Relaxed structures from a DFT study of S on C's site at the Si core of the basal 90° Shockley partial in SiC (P63mc)

They can include metastable forms and reference structures, such as a clean host or a free molecule. Learned potentials proposed many of the starting structures, and made any amorphous part.

The defect in the dipole's cell (C447SSi448, charge -2), relaxed in r2SCAN:
896
Lattice="19.5527 -20.1928 -1.5565 17.7566 20.1928 1.5522 0 0 12.3107" pbc="T T T"
Si 8.973 -2.382 -0.186
C 8.888 -5.501 -0.063
C 17.589 -17.958 -0.011
Si 19.378 -17.34 -0.005
C 19.466 -15.445 -0.009
Si 15.968 -14.77 -0.007
Si 21.254 -14.824 -0.011
C 15.989 -12.883 -0.01
C 21.294 -12.921 -0.013
Si 14.22 -12.264 -0.01
Si 19.524 -12.286 -0.012
Si 24.859 -12.318 -0.021
C 14.21 -10.391 -0.012
C 19.524 -10.393 -0.012
C 24.865 -10.407 -0.016
Si 12.433 -9.784 -0.013
Si 17.747 -9.761 -0.011
Si 23.081 -9.767 -0.014
Si 28.431 -9.772 -0.018
C 12.412 -7.911 -0.019
C 17.718 -7.869 -0.011
C 23.065 -7.86 -0.012
C 28.438 -7.845 -0.012
Si 8.883 -7.349 -0.035
Si 14.172 -7.278 -0.012
Si 19.488 -7.241 -0.01
Si 24.844 -7.224 -0.012
Si 30.23 -7.217 -0.019
C 14.129 -5.402 -0.009
C 19.433 -5.352 -0.009
C 24.806 -5.321 -0.011
C 30.256 -5.303 -0.023
Si 10.643 -4.883 -0.019
Si 5.406 -4.81 -0.021
Si 15.874 -4.744 -0.007
Si 21.198 -4.71 -0.011
Si 26.59 -4.693 -0.012
Si 32.072 -4.688 -0.011
C 10.652 -3.053 -0.009
C 5.488 -2.925 -0.018
C 15.775 -2.855 0
C 21.083 -2.815 -0.014
C 26.503 -2.784 0.011
C 32.142 -2.776 -0.01
Si 3.787 -2.235 0.012
Si 13.99 -2.25 0.003
Si 19.265 -2.197 -0.007
Si 24.617 -2.137 -0.004
Si 30.346 -2.1 -0.015
C 13.783 -0.364 0.027
C 19.052 -0.311 -0.002
C 36.014 -0.302 -0.003
C 4.053 -0.346 0.073
Si 5.93 0.246 0.123
Si 11.989 0.232 0.071
Si 27.092 0.61 0.187
Si 9.404 0.208 1.202
C 8.07 -3.026 1.362
Si 25.093 0.507 1.397
C 8.965 2.095 1.414
C 20.237 -17.978 1.535
C 22.127 -15.466 1.53
C 16.825 -15.417 1.53
Si 23.926 -14.854 1.521
Si 18.6 -14.804 1.53
C 13.334 -12.866 1.53
C 18.637 -12.906 1.528
C 23.962 -12.943 1.521
Si 16.872 -12.271 1.529
Si 22.187 -12.301 1.526
C 11.551 -10.402 1.527
C 16.865 -10.389 1.529
C 22.191 -10.4 1.527
C 27.539 -10.418 1.521
Si 9.775 -9.802 1.524
Si 15.09 -9.769 1.528
Si 20.411 -9.764 1.528
Si 25.758 -9.768 1.523
C 9.764 -7.939 1.511
C 15.063 -7.887 1.526
C 20.386 -7.864 1.529
C 25.752 -7.849 1.527
Si 11.53 -7.32 1.526
Si 16.825 -7.253 1.529
Si 22.162 -7.235 1.528
Si 27.539 -7.211 1.531
C 6.255 -5.455 1.516
C 11.508 -5.46 1.529
C 16.771 -5.368 1.531
C 22.112 -5.339 1.529
C 27.535 -5.288 1.539
Si 8.028 -4.873 1.457
Si 13.242 -4.782 1.529
Si 18.526 -4.725 1.531
Si 23.886 -4.694 1.53
Si 29.375 -4.689 1.527
C 2.885 -2.872 1.542
C 13.168 -2.894 1.541
C 18.413 -2.832 1.533
C 23.771 -2.797 1.531
C 29.39 -2.792 1.524
Si 6.37 -2.355 1.527
Si 11.397 -2.307 1.526
Si 16.611 -2.213 1.541
Si 21.935 -2.179 1.529
Si 33.108 -2.168 1.532
C 21.691 -0.295 1.531
C 33.378 -0.279 1.508
Si 19.89 0.329 1.541
Si 35.173 0.344 1.528
C 14.377 2.18 1.549
C 19.718 2.223 1.541
C 24.917 2.368 1.55
Si 5.183 2.797 1.544
Si 10.747 2.757 1.516
Si 16.148 2.823 1.545
Si 21.463 2.865 1.539
Si 31.916 2.957 1.54
C 5.254 4.696 1.536
C 10.689 4.659 1.53
C 16.067 4.714 1.542
C 21.397 4.751 1.544
C 31.956 4.829 1.548
Si 7.059 5.301 1.509
Si 12.47 5.315 1.538
Si 17.837 5.355 1.542
C 7.085 7.224 1.525
C 12.448 7.225 1.54
C 17.8 7.252 1.543
C 23.12 7.284 1.547
C 28.431 7.331 1.545
Si 10.658 7.849 1.536
Si 16.013 7.87 1.542
Si 21.342 7.888 1.544
Si 26.655 7.92 1.549
C 10.659 9.767 1.54
C 16.006 9.765 1.543
C 21.329 9.767 1.542
C 26.645 9.781 1.539
Si 14.227 10.402 1.543
Si 19.557 10.398 1.543
Si 24.868 10.386 1.54
C 14.248 12.308 1.546
C 19.57 12.288 1.544
C 24.865 12.253 1.535
Si 16.036 12.931 1.546
Si 21.345 12.901 1.542
C 16.092 14.824 1.55
C 21.387 14.781 1.543
Si 27.484 -2.38 1.556
C 11.155 -0.421 1.592
C 1.345 -0.318 1.553
C 16.389 -0.329 1.558
Si 3.15 0.306 1.57
Si 14.568 0.287 1.582
Si 30.191 0.588 1.552
C 3.355 2.195 1.552
C 30.144 2.416 1.551
Si 26.666 2.988 1.608
C 26.674 4.844 1.576
Si 23.148 5.405 1.55
Si 28.435 5.466 1.55
Si 17.887 15.451 1.551
C 18 17.346 1.557
Si 16.251 17.999 1.555
C 6.742 -0.522 1.76
S 28.191 -0.301 1.781
C 8.275 -0.525 2.472
Si 8.807 -2.353 2.905
Si 8.882 -7.336 3.045
C 8.877 -5.477 3.02
Si 10.617 -4.827 3.049
Si 24.664 -2.134 3.045
C 24.417 -0.244 3.004
C 30.855 -0.227 3.043
Si 7.939 2.72 2.969
C 7.958 4.641 3.027
C 17.586 -17.958 3.071
Si 19.378 -17.337 3.071
C 19.463 -15.444 3.07
Si 15.966 -14.773 3.068
Si 21.25 -14.827 3.069
C 15.987 -12.887 3.068
C 21.292 -12.922 3.065
Si 14.218 -12.269 3.071
Si 19.522 -12.287 3.068
Si 24.861 -12.319 3.058
C 14.211 -10.396 3.068
C 19.523 -10.394 3.068
C 24.867 -10.406 3.063
Si 12.436 -9.789 3.065
Si 17.746 -9.763 3.069
Si 23.083 -9.765 3.065
Si 28.432 -9.771 3.062
C 12.418 -7.921 3.06
C 17.718 -7.871 3.069
C 23.067 -7.857 3.067
C 28.438 -7.844 3.07
Si 14.174 -7.279 3.064
Si 19.487 -7.242 3.068
Si 24.848 -7.221 3.068
Si 30.23 -7.216 3.073
C 14.132 -5.403 3.064
C 19.432 -5.353 3.07
C 24.814 -5.316 3.07
C 30.256 -5.301 3.081
Si 5.407 -4.816 3.065
Si 15.874 -4.743 3.07
Si 21.196 -4.711 3.068
Si 26.598 -4.679 3.099
Si 32.077 -4.695 3.072
C 5.493 -2.94 3.073
C 10.574 -2.934 3.056
C 15.771 -2.851 3.077
C 21.079 -2.819 3.068
C 26.528 -2.759 3.113
C 32.154 -2.795 3.073
Si 3.782 -2.245 3.081
Si 13.981 -2.244 3.084
Si 19.263 -2.198 3.073
Si 30.369 -2.1 3.064
C 3.971 -0.351 3.112
C 13.698 -0.364 3.139
C 19.043 -0.314 3.071
C 36.005 -0.299 3.08
Si 5.762 0.244 3.149
Si 0.507 0.327 3.095
Si 17.244 0.313 3.085
Si 22.55 0.36 3.05
Si 32.599 0.384 3.06
C 6.068 2.13 3.068
C 11.658 2.12 3.085
C 17.064 2.207 3.081
C 22.35 2.248 3.079
C 32.732 2.28 3.08
Si 2.489 2.83 3.097
Si 13.447 2.783 3.09
Si 18.819 2.844 3.077
Si 24.068 2.929 3.097
Si 34.507 2.887 3.081
Si 29.296 3.025 3.096
C 13.377 4.682 3.079
C 18.741 4.732 3.08
C 24.034 4.802 3.097
C 29.311 4.873 3.09
Si 9.759 5.276 3.065
Si 15.156 5.336 3.081
Si 20.5 5.375 3.082
Si 25.786 5.448 3.106
Si 31.088 5.456 3.086
C 9.764 7.205 3.074
C 15.125 7.239 3.081
C 20.464 7.264 3.082
C 25.773 7.315 3.091
Si 7.982 7.855 3.068
Si 13.335 7.859 3.081
Si 18.683 7.879 3.081
Si 23.996 7.905 3.085
Si 29.317 7.928 3.084
C 13.332 9.765 3.082
C 18.671 9.766 3.082
C 23.984 9.772 3.08
Si 11.552 10.414 3.08
Si 16.897 10.401 3.082
Si 22.211 10.392 3.081
C 11.566 12.336 3.083
C 16.916 12.298 3.084
C 22.216 12.272 3.08
Si 18.697 12.92 3.084
Si 23.989 12.871 3.074
Si 13.361 12.951 3.083
C 18.75 14.808 3.087
C 13.406 14.852 3.085
Si 20.535 15.429 3.085
Si 15.217 15.469 3.088
C 15.32 17.366 3.091
Si 18.908 17.983 3.096
Si 11.819 0.222 3.186
C 27.532 2.394 3.166
Si 27.915 0.661 3.691
Si 8.335 0.217 4.295
C 8.056 -3.005 4.496
Si 30.028 0.555 4.504
C 8.793 2.083 4.502
C 20.235 -17.977 4.611
Si 22.041 -17.358 4.611
C 22.127 -15.464 4.606
C 16.814 -15.428 4.609
Si 23.924 -14.855 4.599
Si 18.595 -14.808 4.609
C 13.329 -12.882 4.609
C 18.632 -12.91 4.607
C 23.962 -12.942 4.597
Si 16.867 -12.277 4.608
Si 22.186 -12.3 4.603
C 11.552 -10.404 4.604
C 16.864 -10.393 4.608
C 22.192 -10.398 4.605
C 27.54 -10.417 4.598
Si 9.775 -9.803 4.599
Si 15.089 -9.769 4.606
Si 20.412 -9.762 4.606
Si 25.76 -9.763 4.602
C 9.765 -7.941 4.584
C 15.062 -7.886 4.605
C 20.389 -7.861 4.607
C 25.758 -7.842 4.606
Si 11.529 -7.318 4.59
Si 16.824 -7.253 4.607
Si 22.166 -7.228 4.606
Si 27.545 -7.2 4.614
C 6.256 -5.461 4.598
C 11.506 -5.455 4.582
C 16.77 -5.369 4.609
C 22.119 -5.33 4.607
C 27.538 -5.274 4.629
Si 8.019 -4.864 4.556
Si 13.248 -4.794 4.603
Si 18.525 -4.724 4.609
Si 23.895 -4.679 4.607
Si 29.34 -4.624 4.611
C 2.888 -2.865 4.622
C 13.182 -2.915 4.612
C 18.411 -2.833 4.611
C 23.799 -2.773 4.599
C 29.335 -2.646 4.611
Si 11.415 -2.36 4.626
Si 6.374 -2.296 4.609
Si 16.612 -2.214 4.615
Si 21.943 -2.175 4.603
Si 33.118 -2.167 4.606
C 1.36 -0.316 4.644
C 16.403 -0.329 4.622
C 21.688 -0.295 4.578
C 33.375 -0.275 4.616
Si 14.594 0.289 4.639
Si 19.887 0.327 4.6
Si 35.171 0.345 4.624
Si 25.099 0.396 4.609
C 3.37 2.188 4.636
C 14.392 2.182 4.622
C 19.714 2.222 4.615
C 24.95 2.294 4.632
C 30.16 2.409 4.626
Si 10.679 2.686 4.597
Si 5.2 2.779 4.63
Si 16.155 2.825 4.62
Si 21.458 2.866 4.616
Si 31.915 2.955 4.623
C 10.657 4.619 4.61
C 5.261 4.685 4.616
C 16.071 4.716 4.619
C 21.394 4.753 4.62
C 31.953 4.824 4.622
Si 7.068 5.291 4.587
Si 12.452 5.293 4.616
Si 17.84 5.358 4.619
Si 23.141 5.416 4.626
Si 28.434 5.462 4.637
C 7.087 7.218 4.604
C 12.44 7.214 4.617
C 17.801 7.253 4.62
C 23.117 7.292 4.623
C 28.43 7.328 4.626
Si 10.656 7.85 4.613
Si 16.015 7.871 4.619
Si 21.34 7.891 4.621
Si 26.654 7.92 4.627
C 10.658 9.767 4.617
C 16.006 9.766 4.62
C 21.327 9.768 4.62
C 26.644 9.78 4.616
Si 14.228 10.405 4.62
Si 19.556 10.398 4.621
Si 24.869 10.388 4.617
C 14.248 12.312 4.622
C 19.569 12.287 4.622
C 24.866 12.258 4.612
Si 16.036 12.932 4.623
Si 21.344 12.9 4.62
C 16.091 14.825 4.625
C 21.386 14.779 4.622
Si 17.887 15.453 4.626
C 17.999 17.35 4.633
Si 16.249 18 4.631
Si 27.393 -2.076 4.664
C 6.592 -0.404 4.689
Si 3.179 0.302 4.668
Si 26.655 3 4.686
C 26.666 4.852 4.655
C 11.024 -0.532 4.836
C 26.862 -0.238 4.85
C 9.481 -0.552 5.513
Si 8.973 -2.382 5.97
C 17.585 -17.962 6.145
C 19.463 -15.448 6.147
Si 15.949 -14.793 6.147
Si 21.253 -14.825 6.145
C 15.978 -12.9 6.145
C 21.292 -12.922 6.143
Si 14.214 -12.27 6.145
Si 19.521 -12.288 6.144
Si 24.859 -12.316 6.135
C 14.208 -10.396 6.144
C 19.524 -10.394 6.144
C 24.866 -10.404 6.14
Si 12.433 -9.784 6.142
Si 17.747 -9.763 6.145
Si 23.085 -9.761 6.142
Si 28.433 -9.771 6.139
C 12.412 -7.911 6.137
C 17.719 -7.87 6.145
C 23.073 -7.85 6.144
C 28.442 -7.846 6.146
Si 8.883 -7.349 6.121
Si 14.172 -7.278 6.143
Si 19.488 -7.241 6.146
Si 24.855 -7.207 6.144
Si 30.232 -7.214 6.14
C 8.888 -5.501 6.093
C 14.129 -5.402 6.146
C 19.433 -5.351 6.147
C 24.826 -5.294 6.149
C 30.26 -5.299 6.136
Si 10.643 -4.883 6.136
Si 5.406 -4.81 6.134
Si 15.874 -4.744 6.148
Si 21.197 -4.708 6.145
Si 32.078 -4.691 6.143
C 10.652 -3.053 6.146
C 5.488 -2.925 6.137
C 21.081 -2.814 6.142
C 32.162 -2.784 6.14
Si 19.264 -2.196 6.148
Si 30.377 -2.113 6.129
C 24.223 -0.261 6.107
C 30.663 -0.217 6.096
Si 22.479 0.349 6.129
Si 32.517 0.379 6.135
C 11.684 2.123 6.141
Si 7.948 2.721 6.094
C 7.961 4.643 6.125
Si 9.76 5.281 6.143
Si 7.982 7.856 6.146
Si 19.375 -17.343 6.15
Si 26.617 -4.63 6.181
C 15.774 -2.854 6.155
C 26.566 -2.695 6.233
Si 3.787 -2.235 6.167
Si 13.989 -2.25 6.158
Si 24.641 -2.119 6.164
C 13.783 -0.364 6.182
C 4.053 -0.346 6.229
C 19.05 -0.311 6.151
C 36.015 -0.303 6.156
Si 11.989 0.232 6.226
Si 0.501 0.327 6.173
Si 17.237 0.313 6.165
C 6.099 2.139 6.184
C 17.061 2.206 6.161
C 22.337 2.247 6.152
C 32.708 2.263 6.16
C 27.514 2.356 6.226
Si 13.46 2.796 6.152
Si 18.818 2.842 6.158
Si 24.056 2.938 6.155
Si 34.491 2.872 6.162
Si 29.277 2.958 6.181
C 13.383 4.689 6.155
C 18.74 4.731 6.158
C 24.028 4.808 6.16
C 29.298 4.829 6.171
Si 15.159 5.339 6.156
Si 20.5 5.374 6.159
Si 31.072 5.431 6.162
Si 25.782 5.453 6.185
C 9.765 7.207 6.151
C 15.127 7.241 6.157
C 20.464 7.264 6.16
C 25.77 7.318 6.169
Si 13.336 7.858 6.155
Si 18.683 7.879 6.159
Si 23.994 7.907 6.163
Si 29.317 7.927 6.162
C 13.334 9.764 6.157
C 18.671 9.766 6.16
C 23.983 9.773 6.157
Si 11.554 10.41 6.157
Si 16.897 10.401 6.16
Si 22.21 10.393 6.159
C 11.571 12.327 6.162
C 16.916 12.299 6.162
C 22.215 12.271 6.158
Si 13.364 12.949 6.162
Si 18.696 12.921 6.161
Si 23.989 12.868 6.153
C 13.412 14.849 6.165
C 18.75 14.81 6.164
Si 20.536 15.432 6.164
Si 15.218 15.467 6.165
C 15.326 17.366 6.168
Si 18.91 17.984 6.176
Si 5.93 0.246 6.278
Si 27.148 0.538 6.563
Si 9.404 0.208 7.358
C 8.07 -3.026 7.518
Si 8.028 -4.873 7.612
Si 25.059 0.531 7.568
C 8.965 2.094 7.569
C 20.237 -17.98 7.69
C 22.126 -15.467 7.685
C 16.814 -15.427 7.685
Si 23.926 -14.854 7.676
Si 18.594 -14.809 7.684
C 13.331 -12.875 7.685
C 18.632 -12.91 7.682
C 23.962 -12.942 7.676
Si 16.866 -12.278 7.683
Si 22.187 -12.299 7.68
C 11.552 -10.404 7.682
C 16.863 -10.394 7.682
C 22.193 -10.397 7.681
C 27.54 -10.418 7.676
Si 9.775 -9.803 7.68
Si 15.089 -9.771 7.682
Si 20.412 -9.762 7.683
Si 25.76 -9.762 7.678
C 9.764 -7.939 7.667
C 15.062 -7.888 7.681
C 20.389 -7.863 7.684
C 25.759 -7.84 7.682
Si 11.53 -7.32 7.681
Si 16.824 -7.252 7.684
Si 22.165 -7.23 7.683
Si 27.547 -7.199 7.685
C 6.255 -5.455 7.671
C 11.508 -5.46 7.684
C 16.77 -5.368 7.686
C 22.116 -5.335 7.684
C 27.555 -5.279 7.695
Si 13.242 -4.782 7.684
Si 18.524 -4.724 7.686
Si 23.89 -4.682 7.684
Si 29.381 -4.664 7.686
C 2.885 -2.872 7.698
C 13.168 -2.894 7.696
C 18.411 -2.832 7.688
C 23.772 -2.788 7.684
C 29.452 -2.763 7.689
Si 6.37 -2.355 7.682
Si 11.397 -2.307 7.681
Si 16.61 -2.213 7.696
Si 21.934 -2.177 7.683
Si 33.115 -2.17 7.686
C 11.155 -0.421 7.747
C 1.346 -0.318 7.71
C 16.389 -0.328 7.713
C 21.679 -0.294 7.682
C 33.366 -0.279 7.667
Si 3.151 0.305 7.726
Si 14.568 0.287 7.738
Si 19.884 0.329 7.694
Si 35.168 0.342 7.685
Si 29.938 0.4 7.687
C 3.355 2.194 7.708
C 14.377 2.18 7.705
C 19.716 2.223 7.696
C 30.089 2.294 7.714
C 24.904 2.389 7.707
Si 5.184 2.797 7.699
Si 10.747 2.757 7.671
Si 16.149 2.823 7.7
Si 21.46 2.866 7.695
Si 31.868 2.9 7.7
C 5.254 4.696 7.692
C 10.689 4.66 7.685
C 16.068 4.714 7.697
C 21.395 4.752 7.7
C 31.927 4.787 7.701
C 26.666 4.853 7.729
Si 7.059 5.301 7.664
Si 12.47 5.315 7.693
Si 17.837 5.355 7.697
Si 23.145 5.408 7.706
Si 28.43 5.463 7.705
C 7.085 7.224 7.681
C 12.448 7.225 7.695
C 17.8 7.252 7.698
C 23.118 7.287 7.702
C 28.429 7.329 7.699
Si 10.658 7.85 7.692
Si 16.014 7.87 7.698
Si 21.341 7.889 7.699
Si 26.654 7.922 7.704
C 10.66 9.767 7.696
C 16.006 9.765 7.699
C 21.328 9.768 7.698
C 26.645 9.782 7.694
Si 14.227 10.402 7.698
Si 19.556 10.398 7.699
Si 24.868 10.386 7.696
C 14.248 12.309 7.7
C 19.569 12.288 7.7
C 24.865 12.253 7.69
Si 16.036 12.932 7.701
Si 21.345 12.901 7.698
C 16.091 14.825 7.704
C 21.387 14.781 7.698
Si 17.887 15.452 7.705
C 18 17.346 7.711
Si 16.251 17.998 7.708
Si 27.657 -2.101 7.751
Si 26.657 2.997 7.757
C 6.742 -0.522 7.916
C 28.166 -0.243 7.887
C 8.275 -0.525 8.628
Si 8.807 -2.353 9.061
C 24.376 -0.244 9.148
Si 7.939 2.72 9.124
C 17.584 -17.959 9.222
Si 19.376 -17.338 9.225
C 19.461 -15.445 9.223
Si 15.963 -14.776 9.225
Si 21.249 -14.827 9.222
C 15.986 -12.89 9.224
C 21.292 -12.922 9.218
Si 14.218 -12.269 9.224
Si 19.522 -12.288 9.221
Si 24.861 -12.318 9.212
C 14.211 -10.396 9.222
C 19.523 -10.394 9.221
C 24.867 -10.405 9.216
Si 12.436 -9.789 9.22
Si 17.746 -9.763 9.221
Si 23.085 -9.762 9.22
Si 28.433 -9.771 9.215
C 12.418 -7.921 9.215
C 17.718 -7.871 9.222
C 23.072 -7.851 9.221
C 28.441 -7.847 9.222
Si 8.882 -7.336 9.201
Si 14.174 -7.279 9.219
Si 19.487 -7.241 9.222
Si 24.854 -7.21 9.222
Si 30.231 -7.213 9.227
C 8.877 -5.477 9.175
C 14.132 -5.403 9.219
C 19.431 -5.352 9.224
C 24.827 -5.3 9.22
C 30.259 -5.296 9.237
Si 5.406 -4.816 9.221
Si 10.617 -4.827 9.205
Si 15.874 -4.742 9.225
Si 21.195 -4.711 9.222
Si 32.082 -4.697 9.23
Si 26.617 -4.637 9.219
C 5.493 -2.94 9.229
C 10.574 -2.934 9.211
C 15.771 -2.851 9.232
C 21.076 -2.818 9.22
C 32.176 -2.801 9.236
C 26.566 -2.705 9.215
Si 3.782 -2.245 9.237
Si 13.981 -2.244 9.24
Si 19.261 -2.197 9.227
Si 24.673 -2.129 9.191
Si 30.408 -2.111 9.228
C 19.04 -0.313 9.227
C 36.003 -0.301 9.236
C 30.817 -0.245 9.186
Si 17.242 0.313 9.241
Si 22.532 0.359 9.202
Si 32.564 0.368 9.216
C 6.068 2.13 9.224
C 11.658 2.12 9.241
C 17.063 2.207 9.237
C 22.345 2.248 9.236
C 32.715 2.262 9.234
Si 13.447 2.783 9.245
Si 18.819 2.845 9.234
Si 34.494 2.876 9.234
Si 29.281 3.002 9.247
C 7.959 4.641 9.182
C 13.377 4.682 9.235
C 18.74 4.733 9.236
C 29.304 4.857 9.239
Si 9.759 5.276 9.221
Si 15.156 5.336 9.236
Si 20.499 5.375 9.238
Si 31.078 5.443 9.239
C 9.764 7.205 9.229
C 15.125 7.239 9.236
C 20.464 7.264 9.238
C 25.771 7.318 9.246
Si 7.982 7.856 9.223
Si 13.335 7.859 9.236
Si 18.683 7.879 9.237
Si 23.994 7.907 9.241
Si 29.316 7.926 9.238
C 13.333 9.765 9.238
C 18.671 9.767 9.237
C 23.983 9.773 9.236
Si 11.553 10.414 9.236
Si 16.896 10.401 9.237
Si 22.21 10.393 9.236
C 11.568 12.336 9.239
C 16.915 12.299 9.239
C 22.215 12.272 9.236
Si 18.696 12.92 9.24
Si 23.989 12.871 9.229
Si 13.363 12.95 9.239
C 18.75 14.808 9.243
C 13.409 14.851 9.241
Si 20.535 15.429 9.24
Si 15.219 15.469 9.243
C 15.325 17.366 9.246
C 3.972 -0.351 9.267
C 13.698 -0.364 9.295
Si 5.762 0.244 9.305
Si 11.819 0.222 9.342
Si 0.506 0.325 9.251
C 27.525 2.379 9.299
Si 2.489 2.829 9.252
Si 24.061 2.934 9.255
C 24.03 4.806 9.255
Si 25.782 5.452 9.26
Si 18.908 17.982 9.252
Si 27.879 0.562 9.578
Si 8.335 0.217 10.45
Si 29.961 0.549 10.642
C 9.765 -7.941 10.74
Si 11.529 -7.318 10.745
C 11.506 -5.455 10.737
Si 8.019 -4.864 10.711
C 8.056 -3.005 10.651
C 23.794 -2.78 10.742
C 21.683 -0.296 10.736
Si 25.073 0.385 10.735
C 8.793 2.083 10.658
Si 7.068 5.291 10.742
C 20.235 -17.976 10.764
Si 22.041 -17.357 10.765
C 22.127 -15.463 10.759
C 16.82 -15.422 10.764
Si 23.924 -14.854 10.753
Si 18.599 -14.804 10.763
C 13.333 -12.873 10.764
C 18.635 -12.907 10.761
C 23.962 -12.942 10.751
Si 16.871 -12.272 10.761
Si 22.186 -12.3 10.756
C 11.552 -10.403 10.76
C 16.865 -10.389 10.76
C 22.192 -10.399 10.757
C 27.54 -10.418 10.752
Si 9.775 -9.803 10.754
Si 15.089 -9.768 10.76
Si 20.411 -9.763 10.759
Si 25.76 -9.765 10.756
C 15.062 -7.885 10.759
C 20.388 -7.862 10.761
C 25.756 -7.844 10.759
Si 16.824 -7.253 10.761
Si 22.164 -7.23 10.76
Si 27.544 -7.203 10.759
C 6.256 -5.461 10.753
C 16.77 -5.369 10.764
C 22.117 -5.333 10.76
C 27.536 -5.279 10.762
Si 13.248 -4.794 10.758
Si 18.526 -4.724 10.764
Si 23.892 -4.683 10.754
Si 29.337 -4.622 10.762
C 2.888 -2.865 10.778
C 13.182 -2.915 10.768
C 18.411 -2.833 10.767
C 29.329 -2.636 10.761
Si 11.415 -2.36 10.781
Si 6.374 -2.296 10.764
Si 16.613 -2.214 10.771
Si 21.94 -2.176 10.753
Si 33.118 -2.168 10.77
Si 27.372 -2.099 10.803
C 6.592 -0.404 10.845
C 1.359 -0.317 10.799
C 16.403 -0.329 10.779
C 33.364 -0.277 10.768
Si 3.179 0.301 10.823
Si 14.594 0.289 10.795
Si 19.884 0.327 10.757
Si 35.164 0.345 10.777
C 3.37 2.188 10.791
C 14.392 2.182 10.778
C 19.713 2.222 10.772
C 24.954 2.288 10.785
C 30.149 2.399 10.774
Si 10.679 2.686 10.753
Si 5.2 2.778 10.785
Si 16.155 2.825 10.776
Si 21.457 2.866 10.773
Si 31.904 2.947 10.776
Si 26.666 2.995 10.813
C 10.658 4.619 10.765
C 5.261 4.685 10.771
C 16.071 4.716 10.774
C 21.394 4.752 10.777
C 26.665 4.847 10.801
C 31.949 4.819 10.777
Si 12.452 5.293 10.771
Si 17.839 5.358 10.775
Si 23.141 5.415 10.784
Si 28.433 5.462 10.785
C 7.087 7.218 10.758
C 12.441 7.214 10.772
C 17.801 7.253 10.776
C 23.117 7.291 10.78
C 28.43 7.327 10.778
Si 10.656 7.849 10.769
Si 16.015 7.871 10.775
Si 21.34 7.891 10.777
Si 26.654 7.919 10.782
C 10.659 9.766 10.772
C 16.007 9.766 10.776
C 21.327 9.768 10.775
C 26.644 9.779 10.772
Si 14.228 10.405 10.775
Si 19.556 10.398 10.776
Si 24.869 10.388 10.773
C 14.248 12.312 10.778
C 19.569 12.287 10.778
C 24.866 12.257 10.767
Si 16.037 12.933 10.779
Si 21.344 12.9 10.776
C 16.091 14.826 10.782
C 21.386 14.779 10.777
Si 17.887 15.453 10.782
C 17.999 17.35 10.79
Si 16.248 17.999 10.789
C 26.853 -0.262 10.884
C 11.024 -0.532 10.991
C 9.481 -0.552 11.668
Si 7.948 2.721 12.249
C 24.228 -0.274 12.255
C 30.647 -0.191 12.255
Si 0.501 0.328 12.326
Si 17.238 0.313 12.322
Si 22.483 0.346 12.284
Si 32.524 0.394 12.292
C 6.099 2.139 12.339
C 11.684 2.123 12.297
C 17.061 2.206 12.317
C 22.341 2.245 12.308
C 32.72 2.276 12.31
Si 13.46 2.796 12.307
Si 18.819 2.842 12.314
Si 24.063 2.93 12.311
Si 34.499 2.879 12.314
Si 29.297 2.99 12.32
C 7.961 4.643 12.28
C 13.383 4.689 12.311
C 18.74 4.731 12.314
C 24.032 4.801 12.316
C 29.304 4.85 12.321
Si 9.76 5.28 12.298
Si 15.159 5.339 12.312
Si 20.5 5.373 12.315
Si 25.787 5.444 12.339
Si 31.081 5.443 12.318
C 9.765 7.207 12.306
C 15.127 7.241 12.313
C 20.464 7.263 12.316
C 25.773 7.312 12.324
Si 7.982 7.855 12.3
Si 13.336 7.858 12.31
Si 18.683 7.879 12.315
Si 23.996 7.905 12.319
Si 29.318 7.927 12.316
C 13.334 9.764 12.312
C 18.671 9.766 12.315
C 23.984 9.772 12.313
Si 11.554 10.409 12.312
Si 16.897 10.4 12.316
Si 22.211 10.392 12.314
C 11.571 12.326 12.315
C 16.916 12.298 12.317
C 22.216 12.271 12.313
Si 13.364 12.949 12.319
Si 18.696 12.921 12.317
Si 23.99 12.868 12.308
C 13.412 14.849 12.324
C 18.75 14.809 12.32
Si 20.536 15.432 12.319
Si 15.219 15.467 12.323
C 15.325 17.366 12.329
Si 18.91 17.984 12.332
C 27.537 2.389 12.369
